Relaxed structures: amorphous SiO2/HfO2 with an oxide layer of 75% P and 25% Tl

Each slab has the added oxide between SiO2 below and HfO2 above. Learned potentials melted, quenched and relaxed it. DFT then relaxed only its middle, for up to 12 steps.

A slab (Hf24O112P6Si24Tl2), relaxed in r2SCAN:
168
Lattice="10.5 0 0 0 10.5 0 0 0 30" pbc="T T F"
O 6.88 1.986 5.237
O 9.453 3.037 5.226
O 0.9 5.006 5.33
O 8.8 5.603 5.451
O 7.811 8.13 5.472
O 8.746 0.333 5.61
O 3.539 5.602 5.628
O 6.226 5.941 5.73
Si 8.409 1.913 5.813
Si 9.922 4.499 5.846
O 1.839 7.519 5.841
O 4.389 0.881 5.889
O 4.967 3.49 5.936
Si 2.026 5.938 6.094
Si 7.684 6.596 6.073
O 2.057 10.131 6.141
Si 5.539 1.998 6.16
Si 4.941 5.082 6.246
O 10.185 8.838 6.159
Si 8.664 9.329 6.22
Si 1.22 8.806 6.583
Si 3.386 0.126 6.931
O 8.416 2.32 7.384
O 10.035 4.465 7.475
O 3.985 9.291 7.616
O 5.978 1.661 7.705
O 1.813 5.718 7.695
O 7.998 6.759 7.688
O 8.048 9.364 7.74
O 4.933 5.23 7.85
O 3.024 1.074 8.174
O 1.264 8.725 8.205
O 1.68 3.224 8.272
Si 0.859 4.606 8.389
O 5.887 7.891 8.399
Si 7.259 2.281 8.499
Si 7.469 8.053 8.54
Si 4.512 8.521 8.918
Si 2.794 2.378 9.061
O 6.757 3.713 9.072
Si 5.265 4.346 9.154
O 4.166 3.181 9.284
O 10.12 10.415 9.402
O 3.572 7.305 9.452
Si 0.72 9.236 9.615
O 7.854 1.4 9.698
O 0.502 4.901 9.937
O 7.774 8.188 10.121
O 4.826 9.452 10.217
Si 9.165 0.784 10.399
O 5.149 5.344 10.419
O 0.064 7.985 10.416
O 2.223 2.014 10.507
O 1.924 9.764 10.565
Si 3.933 6.372 10.741
O 10.091 1.918 11.065
O 2.662 5.542 11.228
Si 1.145 5.04 11.433
O 8.596 10.304 11.549
Si 1.097 2.111 11.648
Si 7.863 8.867 11.601
Si 4.839 8.957 11.774
O 4.483 7.369 11.887
Si 10.461 7.696 12.013
O 1.113 3.626 12.226
Si 2.049 9.905 12.192
O 0.324 6.15 12.281
O 6.393 9.059 12.278
O 8.91 7.954 12.478
O 1.437 0.854 12.642
O 3.622 9.706 12.55
O 1.013 8.73 12.751
O 6.632 3.34 13.526
Tl 6.395 5.675 13.619
O 4.571 1.8 13.954
P 5.849 2.379 14.364
O 3.908 5.147 14.523
O 6.861 1.308 14.961
O 3.043 7.418 15.046
Tl 10.313 9.892 15.074
O 2.223 9.811 15.173
P 3.725 6.075 15.644
O 4.719 9.235 15.552
P 3.226 8.869 15.7
O 5.593 3.332 15.824
O 5.067 6.558 16.3
O 0.228 7.279 16.316
Hf 7.213 0.609 16.753
O 7.327 9.133 16.816
O 2.874 5.62 16.857
O 8.869 1.663 17.113
P 5.091 2.819 17.186
Hf 5.534 8.28 17.233
O 3.124 8.529 17.222
O 5.45 1.335 17.284
O 3.574 2.888 17.392
P 0.007 7.719 17.694
O 0.739 1.854 17.854
O 10.167 9.215 17.895
P 9.799 1.895 18.306
O 5.842 3.577 18.3
O 9.393 7.071 18.594
O 4.862 9.604 18.616
O 1.263 7.345 18.724
Hf 2.623 5.499 18.847
O 6.714 7.546 18.789
O 7.171 0.17 18.895
O 1.314 4.006 18.895
Hf 2.531 2.263 19.05
O 9.359 3.141 19.095
Hf 8.192 8.971 19.057
O 2.128 0.186 19.244
O 3.983 6.949 19.339
Hf 3.056 8.893 19.316
O 9.578 0.755 19.353
O 3.666 4.114 19.843
O 4.289 1.69 20.026
Hf 5.645 0.197 20.321
Hf 5.544 3.553 20.354
Hf 0.519 0.021 20.491
Hf 0.077 3.985 20.491
Hf 0.012 7.121 20.535
Hf 5.615 7.326 20.484
O 9.575 8.948 20.573
O 1.246 2.047 20.834
O 6.289 5.422 20.847
O 9.418 5.514 20.791
O 1.521 5.628 20.831
O 1.591 8.788 20.914
O 6.931 8.944 20.887
O 4.325 9.04 20.887
O 6.689 1.972 20.951
O 0.346 0.212 22.572
O 5.597 0.214 22.576
O 0.345 3.707 22.568
O 5.596 3.712 22.576
O 0.344 7.211 22.568
O 5.596 7.212 22.575
O 2.877 0.211 22.767
O 8.126 0.216 22.77
O 2.876 3.713 22.763
O 8.125 3.714 22.77
O 2.875 7.212 22.768
O 8.125 7.215 22.775
Hf 1.761 1.961 23.049
Hf 1.763 5.46 23.05
Hf 7.01 1.965 23.059
Hf 7.013 5.464 23.06
Hf 1.763 8.962 23.052
Hf 7.014 8.966 23.058
Hf 4.349 0.211 24.159
Hf 9.6 0.214 24.159
Hf 4.347 3.712 24.159
Hf 9.601 3.712 24.157
Hf 4.349 7.211 24.16
Hf 9.603 7.212 24.16
O 0.398 1.963 24.528
O 5.646 1.962 24.536
O 0.399 5.46 24.525
O 5.647 5.463 24.534
O 0.399 8.957 24.527
O 5.647 8.961 24.531
O 3.204 1.964 24.575
O 8.455 1.965 24.584
O 3.204 5.462 24.58
O 8.457 5.463 24.586
O 3.204 8.963 24.581
O 8.457 8.968 24.585

A slab (Hf24O112P6Si24Tl2), relaxed in r2SCAN:
168
Lattice="10.5 0 0 0 10.5 0 0 0 31" pbc="T T F"
O 8.882 0.385 5.448
O 0.942 1.291 5.541
O 3.593 0.827 5.675
O 0.524 9.231 5.67
O 6.196 0.616 5.76
O 0.556 6.672 5.902
Si 10.387 0.167 6.028
O 7.774 2.646 6.241
O 2.601 3.229 6.183
Si 7.65 1.052 6.293
Si 2.325 1.642 6.284
O 9.667 4.363 6.399
O 2.803 8.039 6.407
Si 1.197 8.036 6.523
O 5.389 7.23 6.59
Si 4.857 0.524 6.658
O 7.023 5.058 6.664
Si 8.195 3.984 7.02
O 4.294 5.002 6.995
Si 0.125 5.529 6.968
Si 5.708 5.776 7.251
Si 4.173 8.086 7.267
Si 2.924 4.26 7.398
O 4.696 9.592 7.36
O 10.269 0.291 7.638
O 1.544 5.079 7.628
O 7.701 0.554 7.845
O 2.305 1.253 7.887
O 4.858 1.587 7.916
O 9.619 6.216 8.062
O 0.794 8.129 8.12
O 8.791 8.791 8.542
Si 8.999 10.402 8.548
O 8.339 3.732 8.616
Si 3.509 1.893 8.794
O 3.242 3.494 8.803
O 5.988 5.991 8.839
O 3.883 7.493 8.761
Si 9.894 7.629 8.799
Si 5.057 6.938 9.784
O 9.18 0.632 9.941
Si 8.387 3.75 10.212
O 3.434 1.304 10.271
O 9.835 7.305 10.419
O 5.849 8.185 10.489
O 7.314 2.6 10.644
O 6.84 0.08 10.713
O 8.16 5.263 10.72
Si 8.002 1.144 10.93
O 9.745 3.315 10.964
O 4.537 6.036 11.01
O 0.966 1.595 11.306
Si 9.177 6.255 11.479
Si 6.107 9.414 11.494
Si 2.505 1.236 11.639
O 2.351 10.138 12.024
Si 10.207 2.202 12.081
O 4.895 10.119 12.24
O 8.854 1.249 12.297
O 2.352 5.745 12.287
O 10.288 5.536 12.391
Si 3.823 6.363 12.424
O 8.121 6.864 12.586
O 3.674 7.936 12.635
O 7.125 9.057 12.741
O 3.13 2.098 12.801
Si 3.532 9.513 12.892
Tl 5.239 2.668 13.335
Si 1.096 5.866 13.278
O 0.034 2.601 13.597
P 7.688 7.924 13.614
O 4.662 5.801 13.694
O 0.895 7.272 13.998
O 1.431 4.723 14.401
O 8.821 8.418 14.434
O 3.495 9.863 14.445
O 6.566 7.375 14.492
O 0.457 10.366 14.742
Si 5.304 6.428 15.083
Hf 0.113 1.687 15.347
Hf 0.241 8.568 15.34
O 3.482 4.063 15.771
P 1.984 4.338 15.791
O 8.806 2.306 15.933
O 4.29 7.399 15.888
O 5.896 5.273 15.997
O 1.279 3.057 16.203
Hf 3.654 9.455 16.341
O 1.918 8.339 16.441
O 5.604 10.223 16.442
O 6.491 2.633 16.646
O 1.643 5.48 16.736
O 9.599 8.466 17.012
P 7.859 2.22 17.11
O 2.615 0.478 17.214
Hf 4.983 3.909 17.235
O 7.764 0.631 17.407
O 0.175 0.857 17.353
O 7.187 8.75 17.629
P 6.547 10.176 17.608
Hf 2.772 6.918 17.716
P 1.412 0.552 18.17
O 4.197 2.318 18.18
P 8.646 8.21 18.16
O 4.022 5.404 18.313
O 3.907 8.578 18.286
O 8.355 2.854 18.384
O 8.491 6.784 18.529
O 1.318 9.725 18.918
O 5.874 10.481 18.943
O 6.048 3.89 19.12
O 1.419 7.06 19.094
O 1.575 1.636 19.301
O 8.955 9.164 19.319
O 5.739 7.124 19.731
Tl 10.235 5.549 19.753
Hf 4.635 1.958 19.992
Hf 5.068 5.362 20.09
Hf 4.963 8.833 20.096
Hf 7.837 3.445 20.382
Hf 1.51 8.526 20.527
O 3.72 0.2 20.683
O 3.752 3.629 20.711
O 9.624 2.617 20.795
O 3.301 7.533 20.81
O 6.591 2.015 20.966
Hf 0.689 1.623 21.108
O 6.951 5.15 21.112
O 6.855 9.105 21.092
O 10.411 7.637 21.183
Hf 8.967 9.015 21.338
O 0.172 10.271 21.262
O 4.668 5.507 22.175
O 4.657 8.928 22.289
O 4.547 1.941 22.448
O 8.19 0.058 22.664
O 2.039 1.971 22.664
O 8.032 3.56 22.688
O 8.137 7.455 22.657
O 2.179 8.934 22.749
Hf 3.717 0.153 22.828
Hf 3.659 3.768 22.805
Hf 3.625 7.182 22.849
O 2.287 5.45 22.853
Hf 6.558 1.944 23.077
Hf 6.557 5.447 23.076
Hf 6.557 8.945 23.08
O 5.667 0.195 23.702
O 10.143 1.935 23.733
O 5.669 3.695 23.695
O 10.142 5.441 23.736
O 5.667 7.195 23.703
O 10.141 8.939 23.745
Hf 9.079 0.193 24.449
Hf 9.081 3.693 24.436
Hf 9.079 7.193 24.445
O 2.72 0.191 24.622
O 2.722 3.695 24.621
O 2.724 7.193 24.633
Hf 1.393 1.94 24.669
Hf 1.394 5.442 24.672
Hf 1.394 8.939 24.675
O 7.865 1.943 24.796
O 7.863 5.437 24.792
O 7.863 8.939 24.802
O 0.354 0.193 25.518
O 0.354 3.688 25.509
O 0.353 7.188 25.517

A slab (Hf24O112P6Si24Tl2), relaxed in r2SCAN:
168
Lattice="10.5 0 0 0 10.5 0 0 0 30" pbc="T T F"
O 8.595 2.858 5.177
O 10.207 0.818 5.441
O 0.786 3.398 5.353
O 5.875 2.416 5.498
O 2.65 5.409 5.516
O 3.262 2.797 5.652
O 3.583 8.041 5.725
O 1.741 9.798 5.717
Si 10.053 2.413 5.779
O 4.184 0.282 5.937
Si 7.246 3.088 6.078
Si 2.167 3.931 6.056
O 9.866 8.601 6.135
Si 4.482 1.883 6.182
O 5.073 6.066 6.289
Si 3.532 6.531 6.329
O 7.477 7.368 6.327
Si 3.209 9.513 6.313
Si 0.245 10.005 6.251
O 7.181 4.684 6.361
Si 6.567 6.095 6.864
Si 8.673 8.107 7.159
O 10.048 2.59 7.389
O 7.49 2.323 7.487
O 2.063 4.099 7.691
O 4.572 2.184 7.772
O 2.935 6.519 7.85
O 0.291 10.341 7.842
O 3.147 9.309 7.915
O 8.343 9.506 7.954
Si 8.811 2.454 8.409
O 8.938 7.068 8.428
O 6.499 6.269 8.485
Si 2.335 5.307 8.762
Si 9.527 10.202 8.851
Si 4.878 1.653 9.246
O 4.923 0.034 9.309
O 9.016 1.152 9.332
O 8.802 3.754 9.329
Si 3.7 9.479 9.402
Si 7.675 6.801 9.481
O 0.972 5.714 9.551
O 6.295 2.163 9.834
O 3.401 4.965 9.954
O 9.977 9.393 10.144
O 4.291 8.166 10.158
O 7.352 8.216 10.21
O 3.731 2.137 10.281
O 2.49 10.027 10.336
O 7.824 5.68 10.651
Si 8.568 4.235 10.844
Si 0.561 5.794 11.132
Si 6.778 1.796 11.346
O 7.266 0.242 11.392
O 9.991 4.63 11.513
O 0.005 7.254 11.499
Si 3.373 5.143 11.582
Si 10.15 8.815 11.636
Si 7.294 9.12 11.573
O 7.83 3.022 11.672
Si 4.509 7.954 11.769
Si 3.902 2.178 11.903
O 1.881 5.576 12.024
O 4.376 6.355 12.043
Si 2.377 10.047 11.957
O 5.447 1.835 12.281
O 3.655 3.726 12.322
O 5.939 8.555 12.286
O 8.7 8.884 12.38
O 0.841 9.673 12.361
O 2.889 1.016 12.494
O 3.356 8.854 12.509
O 4.786 2.07 15.38
Tl 9.695 6.375 15.438
Tl 3.753 10.18 15.577
O 8.456 1.656 16.029
O 6.675 3.552 16.136
O 9.062 4.158 16.066
P 5.281 2.884 16.492
P 8.168 3.094 16.567
O 4.323 4.184 16.687
O 2.101 8.214 16.792
O 2.542 1.295 16.941
O 2.884 5.919 17.392
O 8.167 6.927 17.355
O 0.422 0.007 17.564
P 4.192 5.244 17.825
O 0.521 6.373 17.788
P 1.846 7.144 17.756
O 8.405 9.415 17.832
Hf 9.066 0.84 17.852
P 1.385 1.187 17.852
O 5.38 2.311 17.884
O 0.339 2.371 17.887
O 5.375 6.17 17.887
O 8.127 2.78 18.084
P 8.299 7.986 18.363
O 4.079 4.641 19.252
O 2.022 7.436 19.278
O 1.816 1.241 19.376
O 7.054 8.034 19.38
O 9.423 7.72 19.457
O 7.002 0.713 19.601
O 1.565 4.411 19.748
O 9.596 1.105 19.77
O 4.458 0.775 19.872
Hf 5.811 2.442 19.91
O 6.588 4.374 19.893
O 9.561 4.46 19.852
O 4.56 7.98 19.882
Hf 0.395 6.052 19.973
Hf 5.731 6.221 20.021
Hf 0.361 2.765 20.067
Hf 5.661 9.678 20.178
Hf 2.931 0.816 21.204
Hf 2.978 4.391 21.244
Hf 2.993 7.955 21.225
O 1.957 9.605 21.187
Hf 8.356 0.802 21.288
Hf 8.155 4.367 21.266
Hf 8.45 7.998 21.342
O 7.181 2.518 21.429
O 7.206 6.302 21.375
O 1.863 2.603 21.5
O 4.445 2.839 21.48
O 1.874 6.22 21.46
O 4.451 5.996 21.606
O 7.088 9.564 21.554
O 9.652 2.691 21.749
O 9.726 6.3 21.693
O 9.6 9.633 21.756
O 4.413 9.663 21.786
O 3.272 0.913 23.372
O 8.522 0.919 23.366
O 3.268 4.416 23.37
O 8.517 4.418 23.367
O 3.271 7.917 23.373
O 8.52 7.91 23.37
O 0.548 0.911 23.568
O 5.8 0.913 23.559
O 0.546 4.413 23.572
O 5.795 4.413 23.56
O 0.548 7.907 23.571
O 5.797 7.913 23.561
Hf 4.681 6.163 23.85
Hf 4.682 2.662 23.851
Hf 9.933 2.662 23.854
Hf 9.931 6.16 23.86
Hf 4.681 9.663 23.854
Hf 9.935 9.66 23.853
Hf 7.269 0.913 24.949
Hf 2.019 0.91 24.957
Hf 2.02 4.41 24.958
Hf 7.266 4.412 24.951
Hf 2.019 7.909 24.96
Hf 7.266 7.911 24.952
O 3.312 2.662 25.323
O 8.56 2.665 25.322
O 3.315 6.163 25.326
O 8.561 6.162 25.331
O 3.312 9.665 25.329
O 8.561 9.665 25.32
O 0.87 2.661 25.384
O 6.119 2.663 25.377
O 0.872 6.16 25.39
O 6.119 6.163 25.375
O 0.87 9.659 25.383
O 6.12 9.663 25.378

A slab (Hf24O112P6Si24Tl2), relaxed in r2SCAN:
168
Lattice="10.5 0 0 0 10.5 0 0 0 30" pbc="T T F"
O 2.804 2.815 5.226
O 8.186 3.61 5.207
O 4.209 0.537 5.437
O 5.684 2.677 5.373
O 0.268 4.088 5.547
O 9.304 6.249 5.464
O 7.726 0.898 5.591
O 0.856 7.983 5.649
Si 4.201 2.12 5.799
Si 7.235 2.443 5.882
Si 9.264 4.665 5.881
O 8.827 8.846 5.89
O 6.186 9.282 5.87
O 3.549 8.567 5.957
Si 1.425 3.113 6.118
Si 9.853 7.605 6.2
Si 4.667 9.713 6.258
Si 7.643 9.903 6.283
O 0.707 1.694 6.512
Si 2.077 8.446 6.632
O 1.689 9.894 7.237
O 4.124 2.274 7.405
O 8.797 4.752 7.435
O 7.365 2.613 7.504
O 1.978 3.761 7.503
Si 0.971 0.713 7.794
O 10.065 7.369 7.826
O 4.688 10.034 7.846
O 2.145 7.383 7.865
O 7.71 10.076 7.893
Si 2.926 2.761 8.372
Si 7.881 3.848 8.422
O 10.11 0.345 8.557
O 1.993 1.491 8.802
Si 0.854 7.152 8.83
O 6.551 4.522 9.091
Si 8.685 10.444 9.101
Si 5.091 10.394 9.399
O 3.523 3.523 9.613
O 8.891 3.507 9.606
O 0.819 5.712 9.614
O 6.148 1.07 9.726
O 5.746 9.02 9.986
O 8.611 9.052 10.037
O 0.791 8.244 10.055
O 8.437 1.076 10.152
O 3.875 0.237 10.45
O 5.623 6.532 10.478
Si 6.237 5.055 10.602
Si 7.116 1.26 11.175
Si 3.574 3.745 11.205
Si 8.697 3.787 11.189
Si 0.855 5.225 11.194
Si 5.741 7.954 11.166
O 5.098 4.256 11.44
O 7.684 5.072 11.353
O 10.219 4.145 11.641
O 2.351 4.741 11.576
P 8.348 9.063 11.561
Si 0.657 8.086 11.67
Si 4.179 0.981 11.9
O 7.849 2.596 11.88
O 7.287 7.973 11.858
O 3.339 2.361 11.988
O 5.746 1.257 12.142
O 0.525 6.547 12.069
O 7.758 10.35 12.097
O 9.713 8.751 12.207
O 4.588 8.197 12.259
O 1.912 8.751 12.371
O 3.647 0.012 13.079
Si 3.361 8.938 13.056
O 3.298 8.338 14.543
Tl 7.659 0.777 15.213
O 3.991 5.908 15.517
O 10.01 8.512 15.544
Si 3.958 7.535 15.79
O 1.563 5.271 16.126
O 5.372 8.275 16.145
Tl 9.71 5.979 16.224
P 2.882 5.628 16.693
P 10.174 9.224 16.833
O 1.257 9.729 16.874
O 9.309 10.473 17.036
O 5.911 2.7 17.096
O 2.958 7.248 17.09
O 8.41 2.275 17.165
O 6.084 10.443 17.245
P 5.92 8.922 17.504
O 3.095 0.755 17.65
O 3.462 4.755 17.744
P 7.228 2.986 17.813
O 7.169 8.204 17.872
P 1.783 0.11 18.071
O 7.547 4.421 18.148
O 10.02 8.398 18.105
O 0.703 1.082 18.413
Hf 4.889 1.36 18.417
O 4.713 8.847 18.441
Hf 9.133 1.077 18.936
O 7.081 2.172 19.198
O 2.054 9.662 19.292
O 9.91 6.27 19.488
O 9.606 2.949 19.586
O 4.651 2.969 19.588
O 1.911 3.257 19.625
O 4.623 6.33 19.639
O 2.136 6.412 19.646
Hf 8.664 7.997 19.672
O 7.996 10.004 19.706
O 7.433 6.397 19.835
Hf 3.476 7.952 19.825
Hf 3.361 4.607 19.934
Hf 8.751 4.74 19.942
O 5.078 0.46 20.124
O 10.137 0.814 20.736
Hf 0.721 2.805 21.028
O 10.213 8.309 20.987
Hf 0.779 6.387 21.102
Hf 5.949 6.441 21.147
Hf 6.443 9.925 21.142
Hf 6.026 2.928 21.152
O 4.99 8.305 21.155
Hf 1.004 9.953 21.222
O 4.896 4.623 21.445
O 10.171 4.647 21.408
O 7.407 4.391 21.459
O 2.043 1.161 21.645
O 2.25 8.203 21.557
O 7.496 8.164 21.581
O 7.159 1.245 21.698
O 2.192 4.781 21.652
O 0.967 2.91 23.258
O 6.218 2.918 23.261
O 0.973 6.416 23.257
O 6.221 6.415 23.263
O 0.971 9.921 23.262
O 6.222 9.915 23.262
O 3.496 2.913 23.455
O 8.746 2.916 23.458
O 3.498 6.416 23.459
O 8.748 6.414 23.451
O 3.5 9.915 23.453
O 8.748 9.915 23.46
Hf 2.381 1.164 23.746
Hf 7.634 1.164 23.746
Hf 2.385 4.664 23.741
Hf 7.632 4.665 23.746
Hf 2.386 8.166 23.743
Hf 7.634 8.164 23.746
Hf 4.967 2.914 24.846
Hf 10.219 2.913 24.845
Hf 4.971 6.414 24.849
Hf 10.22 6.413 24.841
Hf 4.969 9.915 24.845
Hf 10.22 9.914 24.847
O 1.013 1.166 25.221
O 6.261 1.167 25.217
O 1.014 4.664 25.211
O 6.263 4.666 25.221
O 1.014 8.166 25.213
O 6.264 8.164 25.219
O 3.82 1.164 25.272
O 9.071 1.165 25.273
O 3.822 4.664 25.27
O 9.073 4.667 25.271
O 3.823 8.168 25.273
O 9.073 8.162 25.272

A slab (Hf24O112P6Si24Tl2), relaxed in r2SCAN:
168
Lattice="10.5 0 0 0 10.5 0 0 0 30" pbc="T T F"
O 7.322 1.73 5.245
O 6.641 9.567 5.324
O 9.236 10.458 5.353
O 7.495 7.1 5.51
O 0.609 8.67 5.469
O 7.77 4.581 5.562
O 1.306 0.767 5.713
Si 7.697 0.242 5.797
O 10.034 6.24 5.776
O 4.83 7.526 5.912
O 2.22 6.694 5.97
Si 0.179 10.134 6.008
Si 6.352 8.117 6.056
O 3.028 2.708 6.183
Si 7.357 3.101 6.151
Si 8.454 5.959 6.152
O 4.219 4.967 6.272
Si 0.727 7.261 6.27
Si 3.73 6.478 6.537
O 5.844 3.1 6.768
Si 1.938 1.7 6.885
Si 4.263 3.494 6.939
O 8.655 2.882 7.08
O 7.672 0.173 7.431
O 6.643 8.289 7.639
O 0.143 10.117 7.638
O 0.671 2.4 7.686
O 8.443 6.073 7.786
O 0.541 7.594 7.871
O 2.887 0.908 7.971
O 3.634 6.554 8.134
Si 9.725 2.888 8.267
Si 7.491 9.409 8.44
O 3.903 3.24 8.532
Si 0.024 8.908 8.719
O 10.012 4.357 8.902
O 8.912 8.836 8.986
Si 3.505 1.778 9.245
Si 9.075 5.645 9.196
O 8.992 2.074 9.451
Si 3.4 6.265 9.687
O 6.606 9.824 9.706
O 4.896 1.283 9.944
O 0.892 9.387 9.991
O 7.76 5.392 10.11
O 10.037 6.602 10.11
O 2.685 4.881 10.205
O 2.393 7.368 10.26
O 2.29 1.681 10.359
O 4.827 6.379 10.449
Si 6.087 0.452 10.72
Si 8.741 2.183 11.048
Si 1.704 8.533 11.11
O 7.403 1.26 11.264
O 10.271 1.881 11.581
Si 1.396 1.901 11.71
Si 7.804 5.118 11.71
Si 10.331 6.556 11.73
O 8.316 3.575 11.778
Si 2.345 4.746 11.8
O 2.932 9.249 11.862
O 5.397 10.214 11.976
O 0.95 5.471 12.135
Si 4.971 6.21 12.061
O 0.535 7.973 12.099
O 2.058 3.248 12.302
O 6.352 5.414 12.361
O 8.919 6.105 12.388
O 3.655 5.364 12.568
Si 4.353 9.202 12.646
O 4.912 7.685 12.736
O 1.644 0.758 12.876
O 4.079 9.732 14.161
P 1.334 0.82 14.419
O 0.297 1.766 14.797
O 1.086 9.822 14.806
Tl 9.135 3.903 14.915
O 8.19 8.361 14.914
O 2.754 1.172 15.044
O 5.23 1.324 15.099
P 4.115 0.344 15.259
Tl 2.804 6.425 15.307
O 0.854 4.488 15.93
O 0.459 7.659 15.901
O 7.404 0.049 15.993
P 8.163 9.224 16.09
O 5.871 3.653 16.245
P 0.605 9.084 16.215
O 4.909 5.982 16.442
O 9.712 9.807 16.503
O 4.08 10.179 16.593
Hf 6.562 1.751 16.798
O 8.226 2.795 16.971
P 5.895 5.014 16.97
O 7.325 5.632 17.028
O 1.599 9.502 17.271
P 0.951 4.499 17.413
O 7.817 8.574 17.475
O 2.426 4.472 17.918
O 0.234 5.722 18.095
O 0.276 3.372 18.23
O 5.11 1.659 18.33
Hf 8.674 6.49 18.364
O 5.477 4.555 18.487
O 7.519 1.004 18.566
O 4.441 8.319 18.626
Hf 3.323 9.918 18.577
O 10.061 0.98 18.835
O 2.584 1.371 18.783
O 9.897 8.137 18.783
Hf 8.816 2.696 18.905
Hf 3.605 3.086 19.007
Hf 8.814 9.861 19.067
O 8.415 4.701 19.252
O 7.201 6.829 19.662
O 1.883 9.703 19.97
Hf 6.096 1.131 20.136
Hf 5.678 8.134 20.127
Hf 1.008 1.284 20.178
Hf 0.762 4.8 20.208
O 1.933 6.389 20.209
O 7.131 9.701 20.179
O 7.252 2.83 20.311
Hf 6.497 4.836 20.252
Hf 0.783 7.991 20.268
O 2.08 3.187 20.356
O 4.603 10.116 20.486
O 4.752 2.916 20.626
O 10.065 2.868 20.666
O 4.982 6.306 20.715
O 9.912 6.364 20.685
O 9.936 9.839 20.737
O 0.655 1.155 22.305
O 5.904 1.155 22.295
O 0.653 4.653 22.302
O 5.902 4.658 22.295
O 0.655 8.158 22.301
O 5.903 8.154 22.293
O 3.376 1.158 22.488
O 8.629 1.156 22.495
O 3.372 4.656 22.487
O 8.627 4.657 22.495
O 3.377 8.156 22.495
O 8.625 8.159 22.489
Hf 4.492 2.908 22.774
Hf 9.744 2.907 22.787
Hf 4.49 6.405 22.776
Hf 9.74 6.409 22.78
Hf 4.493 9.908 22.774
Hf 9.745 9.906 22.786
Hf 1.911 1.155 23.886
Hf 7.156 1.154 23.881
Hf 1.906 4.654 23.885
Hf 7.153 4.656 23.881
Hf 1.906 8.156 23.885
Hf 7.153 8.155 23.88
O 5.86 2.908 24.248
O 5.861 9.907 24.249
O 0.612 2.907 24.262
O 3.056 2.906 24.304
O 8.301 2.906 24.308
O 0.608 6.41 24.253
O 3.051 6.402 24.305
O 5.856 6.406 24.252
O 8.299 6.408 24.304
O 0.614 9.905 24.26
O 3.057 9.909 24.304
O 8.302 9.904 24.308
